Relaxed structures: Pna21 BeSiN2(010) on Fm-3m PbTe(110)

4 cells of BeSiN2(010) on 3 of PbTe(110), with [001] along [1-10]; the film is strained by −1.5% and −1.8% in the plane and +0.9% along its normal. The learned potential PET-MAD placed the film on the substrate, for up to three pairs of terminations. DFT then relaxed up to 6 Å on each side of the interface, with the rest of the substrate held and the rest of the film rigid, and the same atoms of each slab alone.

The interface (48 Be, 96 N, 30 Pb, 48 Si and 30 Te atoms), relaxed in r2SCAN+rVV10:
252
Lattice="4.6017 0 0 0 19.5233 0 0 0 53.76" pbc="T T F"
Te 2.298 6.439 7.285
Te 2.298 12.946 7.285
Te 2.298 19.454 7.285
Pb 2.299 3.416 7.462
Pb 2.299 9.924 7.462
Pb 2.299 16.432 7.462
Pb 0 -0.002 9.393
Pb 0 6.506 9.393
Pb 0 13.014 9.393
Te 4.599 3.228 9.516
Te 4.599 9.736 9.516
Te 4.599 16.244 9.516
Te 2.301 0 11.927
Pb 2.301 3.254 11.927
Te 2.301 6.508 11.927
Pb 2.301 9.762 11.927
Te 2.301 13.015 11.927
Pb 2.301 16.269 11.927
Pb 0 0 14.227
Te 0 3.254 14.227
Pb 0 6.508 14.227
Te 0 9.762 14.227
Pb 0 13.015 14.227
Te 0 16.269 14.227
Te 2.301 0 16.528
Pb 2.301 3.254 16.528
Te 2.301 6.508 16.528
Pb 2.301 9.762 16.528
Te 2.301 13.015 16.528
Pb 2.301 16.269 16.528
Pb 0 0 18.829
Te 0 3.254 18.829
Pb 0 6.508 18.829
Te 0 9.762 18.829
Pb 0 13.015 18.829
Te 0 16.269 18.829
Te 2.301 0 21.13
Pb 2.301 3.254 21.13
Te 2.301 6.508 21.13
Pb 2.301 9.762 21.13
Te 2.301 13.015 21.13
Pb 2.301 16.269 21.13
Pb 0 0 23.431
Te 0 3.254 23.431
Pb 0 6.508 23.431
Te 0 9.762 23.431
Pb 0 13.015 23.431
Te 0 16.269 23.431
Pb 2.309 3.36 25.64
Pb 2.377 9.751 25.703
Te 2.303 12.983 25.657
Te 2.281 6.58 25.817
Pb 2.334 16.129 26.111
Te 2.382 0.042 26.186
Te 4.583 3.674 27.638
Pb 0.041 12.924 27.849
Te 0.056 9.857 27.932
Pb 0.123 0.816 28.16
Pb 0.021 6.877 28.175
Te 4.591 15.925 28.268
N 0.223 12.871 30.41
N 0.222 7.824 30.515
Si 4.176 9.392 30.51
N 0.25 2.899 30.631
N 2.503 4.614 30.592
N 2.496 9.484 30.58
N 2.501 14.449 30.599
Si 4.184 14.434 30.554
N 0.264 17.691 30.63
N 2.504 19.333 30.616
Si 4.15 4.376 30.717
Be 1.801 12.979 30.747
Be 1.807 3.114 30.805
Be 1.797 8.027 30.795
Be 1.823 17.82 30.793
Si 4.161 19.149 30.77
N 0.183 10.351 31.842
Be 4.214 12.005 31.836
N 0.187 5.433 31.922
Be 4.217 7.075 31.923
Si 1.922 10.378 31.915
N 0.192 0.595 32.034
Si 1.924 0.624 32.017
Be 4.229 2.195 32.028
Si 1.924 5.479 31.966
N 2.476 7.1 32.013
N 2.47 12.013 31.961
N 0.195 15.254 31.956
Si 1.93 15.279 31.972
N 2.498 16.902 32.038
Be 4.236 16.878 31.984
N 2.492 2.238 32.065
N 2.466 4.691 33.433
N 0.182 7.895 33.436
Si 1.918 7.945 33.444
N 2.456 9.581 33.395
Be 4.203 9.56 33.395
N 0.186 12.771 33.418
Si 1.923 12.819 33.426
Be 4.212 14.431 33.422
N 2.468 14.454 33.422
N 0.185 3.027 33.495
Si 1.916 3.062 33.486
Be 4.207 4.667 33.467
N 0.191 17.664 33.49
Si 1.922 17.698 33.477
N 2.475 19.329 33.456
Be 4.215 19.303 33.494
N 0.176 0.596 34.916
Be 1.914 0.603 34.906
Si 4.218 2.217 34.904
N 2.486 2.256 34.897
N 0.17 5.48 34.9
Be 1.913 5.495 34.892
N 2.486 7.148 34.87
Si 4.222 7.112 34.877
N 0.166 10.349 34.885
Be 1.913 10.369 34.872
N 2.488 12.022 34.857
Si 4.226 11.986 34.864
N 0.173 15.225 34.899
Be 1.914 15.236 34.888
N 2.489 16.892 34.891
Si 4.223 16.851 34.897
N 0.172 3.034 36.314
Be 1.915 3.044 36.332
Si 4.221 4.659 36.334
N 0.172 7.915 36.314
Be 1.915 7.925 36.332
Si 4.221 9.539 36.334
N 0.172 12.796 36.314
Be 1.915 12.806 36.332
Si 4.221 14.42 36.334
N 0.172 17.677 36.314
Be 1.915 17.687 36.332
Si 4.221 19.301 36.334
N 2.487 4.705 36.351
N 2.487 9.585 36.351
N 2.487 14.466 36.351
N 2.487 19.347 36.351
N 0.186 0.575 37.764
Si 1.92 0.621 37.781
N 2.472 2.246 37.799
Be 4.214 2.235 37.783
N 0.186 5.456 37.764
Si 1.92 5.501 37.781
N 2.472 7.127 37.799
Be 4.214 7.115 37.783
N 0.186 10.336 37.764
Si 1.92 10.382 37.781
N 2.472 12.007 37.799
Be 4.214 11.996 37.783
N 0.186 15.217 37.764
Si 1.92 15.263 37.781
N 2.472 16.888 37.799
Be 4.214 16.877 37.783
N 0.185 3.015 39.245
Si 1.919 3.061 39.229
N 2.472 4.685 39.21
Be 4.215 4.676 39.227
N 0.185 7.896 39.245
Si 1.919 7.942 39.229
N 2.472 9.566 39.21
Be 4.215 9.557 39.227
N 0.185 12.777 39.245
Si 1.919 12.823 39.229
N 2.472 14.447 39.21
Be 4.215 14.438 39.227
N 0.185 17.657 39.245
Si 1.919 17.703 39.229
N 2.472 19.328 39.21
Be 4.215 19.318 39.227
N 0.173 0.594 40.695
Be 1.916 0.603 40.677
Si 4.22 2.218 40.674
N 2.486 2.264 40.659
N 0.173 5.475 40.695
Be 1.916 5.484 40.677
N 2.486 7.145 40.659
Si 4.22 7.099 40.674
N 0.173 10.356 40.695
Be 1.916 10.365 40.677
N 2.486 12.026 40.659
Si 4.22 11.98 40.674
N 0.173 15.236 40.695
Be 1.916 15.246 40.677
N 2.486 16.907 40.659
Si 4.22 16.861 40.674
N 0.172 3.034 42.103
Be 1.915 3.044 42.121
N 2.489 4.7 42.133
Si 4.221 4.659 42.123
N 0.172 7.915 42.103
Be 1.915 7.925 42.121
Si 4.221 9.539 42.123
N 2.489 9.58 42.133
N 0.172 12.796 42.103
Be 1.915 12.806 42.121
Si 4.221 14.42 42.123
N 2.489 14.461 42.133
N 0.172 17.677 42.103
Be 1.915 17.687 42.121
N 2.489 19.342 42.133
Si 4.221 19.301 42.123
N 0.189 0.575 43.544
Be 4.211 2.229 43.524
N 0.189 5.456 43.544
Be 4.211 7.11 43.524
N 0.189 10.337 43.544
Be 4.211 11.991 43.524
N 0.189 15.218 43.544
Be 4.211 16.872 43.524
Si 1.92 0.619 43.551
N 2.468 2.25 43.579
Si 1.92 5.5 43.551
N 2.468 7.131 43.579
Si 1.92 10.381 43.551
N 2.468 12.012 43.579
Si 1.92 15.261 43.551
N 2.468 16.893 43.579
N 0.194 3.023 45.037
Si 1.927 3.063 45.034
N 2.478 4.685 44.993
N 0.194 7.904 45.037
Si 1.927 7.944 45.034
N 2.478 9.565 44.993
N 0.194 12.785 45.037
Si 1.927 12.825 45.034
N 2.478 14.446 44.993
N 0.194 17.666 45.037
Si 1.927 17.706 45.034
N 2.478 19.327 44.993
Be 4.225 4.641 45.084
Be 4.225 9.522 45.084
Be 4.225 14.403 45.084
Be 4.225 19.284 45.084
Si 4.137 1.982 46.22
Si 4.137 6.863 46.22
Si 4.137 11.744 46.22
Si 4.137 16.625 46.22
Be 1.797 0.721 46.253
Be 1.797 5.602 46.253
Be 1.797 10.483 46.253
Be 1.797 15.363 46.253
N 2.507 2.212 46.406
N 2.507 7.093 46.406
N 2.507 11.974 46.406
N 2.507 16.855 46.406
N 0.244 0.543 46.477
N 0.244 5.424 46.477
N 0.244 10.305 46.477
N 0.244 15.186 46.477

The strained slab of Pna21 BeSiN2(010) alone (48 Be, 96 N and 48 Si atoms), relaxed in r2SCAN+rVV10:
192
Lattice="4.6017 0 0 0 19.5233 0 0 0 30.24" pbc="T T F"
N 0.24 3.006 7.131
N 0.241 7.887 7.131
N 0.24 12.768 7.131
N 0.24 17.649 7.131
N 2.506 4.675 7.206
N 2.506 9.556 7.206
N 2.506 14.437 7.206
N 2.506 19.318 7.206
Be 1.799 3.172 7.343
Be 1.799 8.053 7.343
Be 1.798 12.934 7.343
Be 1.798 17.815 7.343
Si 4.136 4.447 7.384
Si 4.136 9.328 7.384
Si 4.136 14.209 7.384
Si 4.136 19.089 7.384
Be 4.222 2.225 8.534
Be 4.222 7.106 8.534
Be 4.222 11.987 8.534
Be 4.222 16.868 8.534
N 0.19 0.606 8.576
Si 1.926 0.643 8.577
N 2.478 2.265 8.623
N 0.19 5.487 8.576
Si 1.926 5.524 8.577
N 2.479 7.146 8.623
N 0.19 10.368 8.576
Si 1.926 10.404 8.577
N 2.479 12.027 8.623
N 0.19 15.249 8.576
Si 1.926 15.285 8.577
N 2.479 16.908 8.623
N 2.466 4.713 10.039
N 2.466 9.594 10.039
N 2.466 14.475 10.039
N 2.466 19.355 10.039
N 0.183 3.038 10.073
Si 1.918 3.079 10.064
Be 4.21 4.69 10.082
N 0.183 7.919 10.073
Si 1.917 7.96 10.064
Be 4.21 9.571 10.082
N 0.183 12.8 10.073
Si 1.918 12.841 10.064
Be 4.21 14.452 10.082
N 0.183 17.681 10.073
Si 1.917 17.721 10.063
Be 4.21 19.333 10.081
N 0.171 0.612 11.518
Be 1.913 0.625 11.501
Si 4.22 2.241 11.497
N 2.485 2.279 11.489
N 0.171 5.493 11.518
Be 1.913 5.505 11.501
Si 4.22 7.122 11.497
N 2.485 7.159 11.488
N 0.171 10.374 11.518
Be 1.913 10.386 11.501
N 2.485 12.04 11.488
Si 4.22 12.003 11.496
N 0.171 15.255 11.518
Be 1.913 15.267 11.501
N 2.485 16.921 11.488
Si 4.22 16.884 11.497
N 0.17 3.053 12.926
Be 1.913 3.063 12.944
Si 4.219 4.678 12.946
N 0.17 7.934 12.926
Be 1.913 7.944 12.944
Si 4.219 9.559 12.946
N 0.17 12.815 12.926
Be 1.913 12.825 12.944
Si 4.219 14.44 12.946
N 0.17 17.696 12.926
Be 1.913 17.706 12.944
Si 4.219 19.32 12.946
N 2.485 4.724 12.963
N 2.485 9.605 12.963
N 2.485 14.486 12.963
N 2.485 19.366 12.963
N 0.184 0.594 14.376
Si 1.918 0.64 14.393
N 2.47 2.265 14.412
Be 4.213 2.254 14.395
N 0.184 5.475 14.376
Si 1.918 5.521 14.393
N 2.47 7.146 14.412
Be 4.213 7.135 14.395
N 0.184 10.356 14.376
Si 1.918 10.402 14.393
N 2.47 12.027 14.412
Be 4.213 12.016 14.395
N 0.184 15.237 14.376
Si 1.918 15.282 14.393
N 2.47 16.907 14.412
Be 4.213 16.896 14.395
Si 1.917 3.08 15.841
N 2.47 4.704 15.822
Be 4.213 4.695 15.839
Si 1.917 7.961 15.841
N 2.47 9.585 15.822
Be 4.213 9.576 15.839
Si 1.917 12.842 15.841
N 2.47 14.466 15.822
Be 4.213 14.457 15.839
Si 1.917 17.723 15.841
N 2.47 19.347 15.822
Be 4.213 19.338 15.839
N 0.183 3.034 15.857
N 0.183 7.915 15.857
N 0.183 12.796 15.857
N 0.183 17.677 15.857
N 0.171 0.613 17.307
Be 1.914 0.623 17.289
Si 4.218 2.238 17.287
N 2.484 2.284 17.271
N 0.171 5.494 17.307
Be 1.914 5.504 17.289
Si 4.218 7.118 17.287
N 2.484 7.164 17.271
N 0.171 10.375 17.307
Be 1.914 10.384 17.289
N 2.484 12.045 17.271
Si 4.218 11.999 17.287
N 0.171 15.256 17.307
Be 1.914 15.265 17.289
N 2.484 16.926 17.271
Si 4.218 16.88 17.287
N 0.17 3.053 18.715
Be 1.913 3.063 18.733
N 2.488 4.719 18.745
Si 4.219 4.678 18.735
N 0.17 7.934 18.715
Be 1.913 7.944 18.733
N 2.488 9.6 18.745
Si 4.219 9.559 18.735
N 0.17 12.815 18.715
Be 1.913 12.825 18.733
Si 4.219 14.44 18.735
N 2.488 14.481 18.745
N 0.17 17.696 18.715
Be 1.913 17.706 18.733
Si 4.219 19.32 18.735
N 2.488 19.361 18.745
Be 4.21 2.248 20.136
Be 4.21 7.129 20.136
Be 4.21 12.01 20.136
Be 4.21 16.891 20.136
N 0.187 0.595 20.157
Si 1.918 0.638 20.163
N 2.467 2.27 20.191
N 0.187 5.476 20.157
Si 1.918 5.519 20.163
N 2.467 7.15 20.191
N 0.187 10.356 20.157
Si 1.918 10.4 20.163
N 2.467 12.031 20.191
N 0.187 15.237 20.157
Si 1.918 15.281 20.163
N 2.467 16.912 20.191
N 0.192 3.042 21.649
Si 1.925 3.083 21.646
N 2.477 4.704 21.605
N 0.192 7.923 21.649
Si 1.925 7.963 21.646
N 2.477 9.585 21.605
N 0.192 12.804 21.649
Si 1.925 12.844 21.646
N 2.477 14.466 21.605
N 0.192 17.685 21.649
Si 1.925 17.725 21.646
N 2.477 19.346 21.605
Be 4.224 4.661 21.696
Be 4.224 9.541 21.696
Be 4.224 14.422 21.696
Be 4.224 19.303 21.696
Si 4.136 2.002 22.832
Si 4.136 6.882 22.832
Si 4.136 11.763 22.832
Si 4.136 16.644 22.832
Be 1.796 0.74 22.865
Be 1.796 5.621 22.865
Be 1.796 10.502 22.865
Be 1.796 15.383 22.865
N 2.506 2.231 23.018
N 2.506 7.112 23.018
N 2.506 11.993 23.018
N 2.506 16.874 23.018
N 0.242 0.562 23.09
N 0.242 5.443 23.09
N 0.242 10.324 23.09
N 0.242 15.205 23.09

The interface (48 Be, 96 N, 30 Pb, 48 Si and 30 Te atoms), relaxed in r2SCAN+rVV10:
252
Lattice="4.6017 0 0 0 19.5233 0 0 0 53.76" pbc="T T F"
Te 2.298 6.439 7.278
Te 2.298 12.946 7.278
Te 2.298 19.454 7.278
Pb 2.299 3.416 7.455
Pb 2.299 9.924 7.455
Pb 2.299 16.432 7.455
Pb 0 -0.002 9.386
Pb 0 6.506 9.386
Pb 0 13.014 9.386
Te 4.599 3.228 9.508
Te 4.599 9.736 9.508
Te 4.599 16.244 9.508
Te 2.301 0 11.919
Pb 2.301 3.254 11.919
Te 2.301 6.508 11.919
Pb 2.301 9.762 11.919
Te 2.301 13.015 11.919
Pb 2.301 16.269 11.919
Pb 0 0 14.22
Te 0 3.254 14.22
Pb 0 6.508 14.22
Te 0 9.762 14.22
Pb 0 13.015 14.22
Te 0 16.269 14.22
Te 2.301 0 16.521
Pb 2.301 3.254 16.521
Te 2.301 6.508 16.521
Pb 2.301 9.762 16.521
Te 2.301 13.015 16.521
Pb 2.301 16.269 16.521
Pb 0 0 18.822
Te 0 3.254 18.822
Pb 0 6.508 18.822
Te 0 9.762 18.822
Pb 0 13.015 18.822
Te 0 16.269 18.822
Te 2.301 0 21.123
Pb 2.301 3.254 21.123
Te 2.301 6.508 21.123
Pb 2.301 9.762 21.123
Te 2.301 13.015 21.123
Pb 2.301 16.269 21.123
Pb 0 0 23.423
Te 0 3.254 23.423
Pb 0 6.508 23.423
Te 0 9.762 23.423
Pb 0 13.015 23.423
Te 0 16.269 23.423
Pb 2.349 3.205 25.645
Te 2.339 12.999 25.695
Pb 2.353 16.235 25.759
Te 2.319 19.458 25.939
Te 2.313 6.498 26.045
Pb 2.251 9.802 26.043
Te 0.094 2.996 27.612
Pb 0.036 12.988 27.856
Te 4.527 16.125 27.931
Pb 0.354 5.851 28.197
Te 4.436 9.959 28.217
Pb 0.006 19.215 28.155
N 1.918 6.313 30.443
N 1.916 1.42 30.502
N 1.984 11.215 30.514
Si 3.635 11.228 30.508
N 4.327 12.812 30.494
N 1.988 16.163 30.51
Si 3.633 16.247 30.487
N 4.297 7.942 30.639
N 4.324 17.819 30.593
Si 3.524 1.592 30.732
Be 1.27 2.894 30.748
N 4.268 3.076 30.651
Si 3.551 6.456 30.668
Be 1.296 7.802 30.772
Be 1.337 12.634 30.777
Be 1.324 17.568 30.813
Be 1.411 15.298 31.831
N 4.279 15.311 31.827
Be 1.369 0.632 31.922
Be 1.36 5.509 31.899
N 4.229 5.528 31.943
Be 1.403 10.41 31.876
N 4.27 10.414 31.916
Si 3.717 13.688 31.874
N 4.239 0.665 31.97
N 1.931 3.87 31.997
Si 3.665 3.917 32.002
N 1.965 8.742 31.997
Si 3.699 8.812 31.985
N 1.982 13.648 31.957
N 1.96 18.546 32.03
Si 3.689 18.562 31.991
N 1.933 1.464 33.447
N 1.935 6.338 33.43
Si 1.387 7.974 33.447
N 4.253 8.016 33.435
N 1.956 11.225 33.429
Be 3.693 11.255 33.394
Si 1.41 12.859 33.406
N 4.273 12.913 33.353
N 1.952 16.095 33.434
Be 3.687 16.106 33.39
N 4.263 17.765 33.423
Be 3.668 1.482 33.466
Si 1.368 3.086 33.452
N 4.234 3.138 33.452
Be 3.673 6.376 33.452
Si 1.397 17.718 33.451
N 1.952 13.661 34.844
Be 3.694 13.681 34.84
Si 1.388 0.644 34.872
N 4.255 0.686 34.885
N 1.936 3.907 34.861
Be 3.675 3.919 34.887
Si 1.385 5.534 34.867
N 4.251 5.572 34.88
N 1.947 8.79 34.86
Be 3.688 8.811 34.874
Si 1.395 10.425 34.855
N 4.26 10.463 34.873
Si 1.395 15.288 34.857
N 4.259 15.334 34.871
N 1.946 18.545 34.868
Be 3.686 18.547 34.874
N 1.957 1.445 36.295
Si 3.691 1.491 36.312
Be 1.383 3.105 36.314
N 4.243 3.116 36.33
N 1.957 6.326 36.295
Si 3.691 6.372 36.312
Be 1.383 7.986 36.314
N 4.243 7.997 36.33
N 1.957 11.207 36.295
Si 3.691 11.253 36.312
Be 1.383 12.867 36.314
N 4.243 12.878 36.33
N 1.957 16.088 36.295
Si 3.691 16.134 36.312
Be 1.383 17.748 36.314
N 4.243 17.759 36.33
N 4.243 0.675 37.741
N 4.243 5.556 37.741
N 4.243 10.437 37.741
N 4.243 15.317 37.741
Be 1.384 0.666 37.758
N 1.956 3.886 37.775
Si 3.69 3.932 37.76
Be 1.384 5.546 37.758
N 1.956 8.766 37.775
Si 3.69 8.812 37.76
Be 1.384 10.427 37.758
N 1.956 13.647 37.775
Si 3.69 13.693 37.76
Be 1.384 15.308 37.758
N 1.956 18.528 37.775
Si 3.69 18.574 37.76
N 1.944 1.465 39.225
Be 3.687 1.474 39.208
Si 1.389 3.089 39.205
N 4.257 3.135 39.19
N 1.944 6.345 39.225
Be 3.687 6.355 39.208
Si 1.389 7.97 39.205
N 4.257 8.016 39.19
N 1.944 11.226 39.225
Be 3.687 11.236 39.208
Si 1.389 12.851 39.205
N 4.257 12.896 39.19
N 1.944 16.107 39.225
Be 3.687 16.116 39.208
Si 1.389 17.731 39.205
N 4.257 17.777 39.19
N 1.943 3.905 40.634
N 1.943 8.785 40.634
N 1.943 13.666 40.634
N 1.943 18.547 40.634
Si 1.39 0.648 40.654
N 4.258 0.694 40.671
Be 3.686 3.915 40.651
Si 1.39 5.529 40.654
N 4.258 5.575 40.671
Be 3.686 8.796 40.651
Si 1.39 10.41 40.654
N 4.258 10.456 40.671
Be 3.686 13.676 40.651
Si 1.39 15.291 40.654
N 4.258 15.337 40.671
Be 3.686 18.557 40.651
N 1.957 1.445 42.084
Si 3.691 1.491 42.1
Be 1.383 3.105 42.103
N 4.243 3.115 42.112
N 1.957 6.326 42.084
Si 3.691 6.372 42.1
Be 1.383 7.986 42.103
N 4.243 7.996 42.112
N 1.957 11.207 42.084
Si 3.691 11.253 42.1
Be 1.383 12.867 42.103
N 4.243 12.877 42.112
N 1.957 16.088 42.084
Si 3.691 16.134 42.1
Be 1.383 17.748 42.103
N 4.243 17.758 42.112
Be 1.377 0.656 43.501
N 4.245 0.679 43.523
Si 3.689 3.935 43.527
Be 1.377 5.537 43.501
N 4.245 5.56 43.523
Si 3.689 8.816 43.527
Be 1.377 10.418 43.501
N 4.245 10.441 43.523
Si 3.689 13.697 43.527
Be 1.377 15.298 43.501
N 4.245 15.322 43.523
Si 3.689 18.578 43.527
N 1.954 3.881 43.555
N 1.954 8.762 43.555
N 1.954 13.643 43.555
N 1.954 18.524 43.555
N 1.958 1.478 45.02
Si 1.389 3.088 45.005
N 4.259 3.148 44.975
N 1.958 6.359 45.02
Si 1.389 7.969 45.005
N 4.259 8.029 44.975
N 1.958 11.24 45.02
Si 1.389 12.85 45.005
N 4.259 12.91 44.975
N 1.958 16.121 45.02
Si 1.389 17.731 45.005
N 4.259 17.791 44.975
Be 3.69 1.501 45.075
Be 3.69 6.381 45.075
Be 3.69 11.262 45.075
Be 3.69 16.143 45.075
Si 1.238 0.511 46.221
Be 3.593 4.116 46.219
Si 1.238 5.392 46.221
Be 3.593 8.996 46.219
Si 1.238 10.273 46.221
Be 3.593 13.877 46.219
Si 1.238 15.153 46.221
Be 3.593 18.758 46.219
N 1.999 3.917 46.382
N 1.999 8.798 46.382
N 1.999 13.679 46.382
N 1.999 18.56 46.382
N 4.244 0.687 46.455
N 4.244 5.568 46.455
N 4.244 10.449 46.455
N 4.244 15.33 46.455

The strained slab of Pna21 BeSiN2(010) alone (48 Be, 96 N and 48 Si atoms), relaxed in r2SCAN+rVV10:
192
Lattice="4.6017 0 0 0 19.5233 0 0 0 30.24" pbc="T T F"
N 1.936 1.398 7.135
N 1.936 6.279 7.135
N 1.936 11.16 7.135
N 1.936 16.041 7.135
N 4.288 3.046 7.201
N 4.288 7.927 7.201
N 4.288 12.808 7.201
N 4.288 17.689 7.201
Si 3.534 1.567 7.355
Be 1.288 2.861 7.359
Si 3.534 6.448 7.355
Be 1.288 7.742 7.359
Si 3.534 11.329 7.355
Be 1.288 12.623 7.359
Si 3.534 16.209 7.355
Be 1.288 17.504 7.359
Be 1.38 0.584 8.512
Be 1.38 5.465 8.512
Be 1.38 10.346 8.512
Be 1.38 15.227 8.512
N 4.252 0.609 8.572
N 1.949 3.827 8.618
Si 3.685 3.876 8.582
N 4.252 5.489 8.572
N 1.949 8.708 8.619
Si 3.685 8.757 8.582
N 4.252 10.37 8.572
N 1.949 13.589 8.618
Si 3.685 13.638 8.582
N 4.252 15.251 8.572
N 1.949 18.47 8.619
Si 3.685 18.519 8.582
N 4.245 3.089 10.043
N 4.245 7.97 10.043
N 4.245 12.851 10.043
N 4.245 17.732 10.043
N 1.938 1.412 10.071
Be 3.672 1.437 10.083
Si 1.382 3.041 10.065
N 1.938 6.293 10.071
Be 3.672 6.317 10.083
Si 1.381 7.921 10.065
N 1.938 11.174 10.071
Be 3.672 11.198 10.083
Si 1.382 12.802 10.065
N 1.938 16.055 10.071
Be 3.672 16.079 10.083
Si 1.381 17.683 10.065
Si 1.384 0.604 11.495
N 4.25 0.643 11.515
N 1.936 3.857 11.489
Be 3.677 3.869 11.498
Si 1.385 5.485 11.495
N 4.25 5.524 11.515
N 1.936 8.738 11.489
Be 3.676 8.75 11.498
Si 1.384 10.365 11.495
N 4.25 10.405 11.515
N 1.936 13.618 11.489
Be 3.677 13.631 11.498
Si 1.385 15.246 11.495
N 4.25 15.285 11.515
N 1.936 18.499 11.489
Be 3.676 18.512 11.498
N 1.949 1.398 12.927
Si 3.683 1.444 12.944
Be 1.375 3.058 12.946
N 1.949 6.279 12.927
Si 3.683 6.325 12.944
Be 1.375 7.939 12.946
N 1.949 11.16 12.927
Si 3.683 11.206 12.944
Be 1.375 12.82 12.946
N 1.949 16.041 12.927
Si 3.683 16.087 12.944
Be 1.375 17.701 12.946
N 4.235 3.069 12.962
N 4.235 7.95 12.962
N 4.235 12.831 12.962
N 4.235 17.712 12.962
Be 1.376 0.619 14.39
N 4.235 0.628 14.373
N 1.948 3.839 14.408
Si 3.682 3.885 14.392
Be 1.376 5.5 14.39
N 4.235 5.509 14.373
N 1.948 8.719 14.408
Si 3.682 8.765 14.392
Be 1.376 10.38 14.39
N 4.235 10.389 14.373
N 1.948 13.6 14.408
Si 3.682 13.646 14.392
Be 1.376 15.261 14.39
N 4.235 15.27 14.373
N 1.948 18.481 14.408
Si 3.682 18.527 14.392
Be 3.679 1.427 15.84
Si 1.381 3.042 15.838
N 4.249 3.088 15.822
Be 3.679 6.308 15.84
Si 1.381 7.923 15.838
N 4.249 7.969 15.822
Be 3.679 11.189 15.84
Si 1.381 12.803 15.838
N 4.249 12.849 15.822
Be 3.679 16.07 15.84
Si 1.381 17.684 15.838
N 4.249 17.73 15.822
N 1.936 1.417 15.858
N 1.936 6.298 15.858
N 1.936 11.179 15.858
N 1.936 16.06 15.858
Si 1.382 0.601 17.286
N 4.25 0.647 17.303
N 1.935 3.858 17.266
Be 3.678 3.868 17.284
Si 1.382 5.482 17.286
N 4.25 5.528 17.303
N 1.935 8.738 17.266
Be 3.678 8.749 17.284
Si 1.382 10.363 17.286
N 4.25 10.409 17.303
N 1.935 13.619 17.266
Be 3.678 13.629 17.284
Si 1.382 15.244 17.286
N 4.25 15.29 17.303
N 1.935 18.5 17.266
Be 3.678 18.51 17.284
N 1.949 1.398 18.716
Si 3.683 1.444 18.733
Be 1.375 3.058 18.735
N 4.235 3.068 18.744
N 1.949 6.279 18.716
Si 3.683 6.325 18.733
Be 1.375 7.939 18.735
N 4.235 7.949 18.744
N 1.949 11.16 18.716
Si 3.683 11.206 18.733
Be 1.375 12.82 18.735
N 4.235 12.83 18.744
N 1.949 16.041 18.716
Si 3.683 16.087 18.733
Be 1.375 17.701 18.735
N 4.235 17.711 18.744
Be 1.369 0.609 20.134
Be 1.369 5.49 20.134
Be 1.369 10.37 20.134
Be 1.369 15.251 20.134
N 4.237 0.632 20.155
N 1.946 3.834 20.187
Si 3.681 3.888 20.16
N 4.237 5.513 20.155
N 1.946 8.715 20.187
Si 3.681 8.769 20.16
N 4.237 10.394 20.155
N 1.946 13.596 20.187
Si 3.681 13.65 20.16
N 4.237 15.275 20.155
N 1.946 18.477 20.187
Si 3.681 18.531 20.16
Si 1.381 3.041 21.638
N 4.251 3.101 21.607
Si 1.381 7.922 21.638
N 4.251 7.982 21.607
Si 1.381 12.803 21.638
N 4.251 12.863 21.607
Si 1.381 17.684 21.638
N 4.251 17.744 21.607
N 1.95 1.431 21.652
Be 3.682 1.454 21.707
N 1.95 6.312 21.652
Be 3.682 6.334 21.707
N 1.95 11.193 21.652
Be 3.682 11.215 21.707
N 1.95 16.074 21.652
Be 3.682 16.096 21.707
Si 1.23 0.464 22.854
Be 3.585 4.069 22.851
Si 1.23 5.345 22.854
Be 3.585 8.949 22.851
Si 1.23 10.226 22.854
Be 3.585 13.83 22.851
Si 1.23 15.106 22.854
Be 3.585 18.711 22.851
N 1.991 3.87 23.014
N 1.991 8.751 23.014
N 1.991 13.632 23.014
N 1.991 18.513 23.014
N 4.236 0.64 23.088
N 4.236 5.521 23.088
N 4.236 10.402 23.088
N 4.236 15.283 23.088
